Relaxed structures: Cu(001) on YF3(111) (β-YF3 structure)

The metal film is strained to fit the substrate, and the learned potential PET-MAD placed it. DFT then relaxed the substrate's upper half and the film's two nearest planes, with the rest of the film rigid.

The substrate's slab alone (36 F and 12 Y atoms), relaxed in r2SCAN+rVV10:
48
Lattice="7.7072 0 0 2.4516 7.7232 0 0 0 27.4629" pbc="T T F"
F 6.72 6.795 5.5
F 1.054 1.328 5.818
F 6.737 3.662 6.091
F 4.523 5.338 6.112
Y 4.762 7.451 6.529
F 4.141 1.261 6.56
F 2.615 3.462 6.693
Y 8.161 7.324 7.004
Y 4.777 3.373 7.166
F 6.476 1.601 7.388
F 2.681 6.955 7.369
Y 8.327 2.959 7.475
F 8.568 5.274 7.773
F 6.22 6.739 8.098
F 2.011 1.221 8.188
F 6.459 3.982 8.595
F 4.11 4.926 8.676
F 4.42 2.166 9.217
F 8.524 7.484 9.17
F 1.962 3.548 9.325
Y 2.243 5.787 9.659
F 7.787 1.859 9.787
F 4.093 7.111 9.885
Y 5.788 5.578 10.059
Y 2.265 1.579 10.375
F 3.97 0.038 10.596
F 7.985 5.317 10.629
Y 5.826 1.395 10.816
F 6.123 3.598 11.156
F 3.645 4.946 11.255
F 9.69 7.387 11.299
F 3.944 2.236 11.784
F 1.581 3.168 11.873
F 6.063 5.908 12.283
F 1.838 0.418 12.361
F 7.194 1.879 12.712
Y 7.434 4.183 13.036
F 5.379 0.195 13.118
F 9.28 5.537 13.074
Y 3.272 3.765 13.304
Y 10.058 7.541 13.453
F 5.433 3.678 13.788
F 3.916 5.882 13.887
Y 5.746 7.421 13.922
F 3.531 1.807 14.356
F 1.322 3.485 14.4
F 6.99 5.815 14.663
F 1.339 0.343 14.96

The strained film alone (36 Cu atoms), relaxed in r2SCAN+rVV10:
36
Lattice="7.7072 0 0 2.4516 7.7232 0 0 0 27.4629" pbc="T T F"
Cu 1.198 1.137 17.213
Cu 3.767 1.137 17.213
Cu 6.336 1.137 17.213
Cu 3.728 3.712 17.213
Cu 6.297 3.712 17.213
Cu 8.866 3.712 17.213
Cu 3.689 6.286 17.213
Cu 6.258 6.286 17.213
Cu 8.827 6.286 17.213
Cu 2.462 2.425 18.901
Cu 5.032 2.425 18.901
Cu 7.601 2.425 18.901
Cu 2.423 4.999 18.901
Cu 4.992 4.999 18.901
Cu 7.561 4.999 18.901
Cu 4.953 7.573 18.901
Cu 7.522 7.573 18.901
Cu 10.091 7.573 18.901
Cu 1.197 1.139 20.675
Cu 3.766 1.139 20.675
Cu 6.335 1.139 20.675
Cu 3.726 3.714 20.675
Cu 6.296 3.714 20.675
Cu 8.865 3.714 20.675
Cu 3.687 6.288 20.675
Cu 6.256 6.288 20.675
Cu 8.825 6.288 20.675
Cu 2.461 2.426 22.455
Cu 5.031 2.426 22.455
Cu 7.6 2.426 22.455
Cu 2.422 5.001 22.455
Cu 4.991 5.001 22.455
Cu 7.56 5.001 22.455
Cu 4.952 7.575 22.455
Cu 7.521 7.575 22.455
Cu 10.09 7.575 22.455
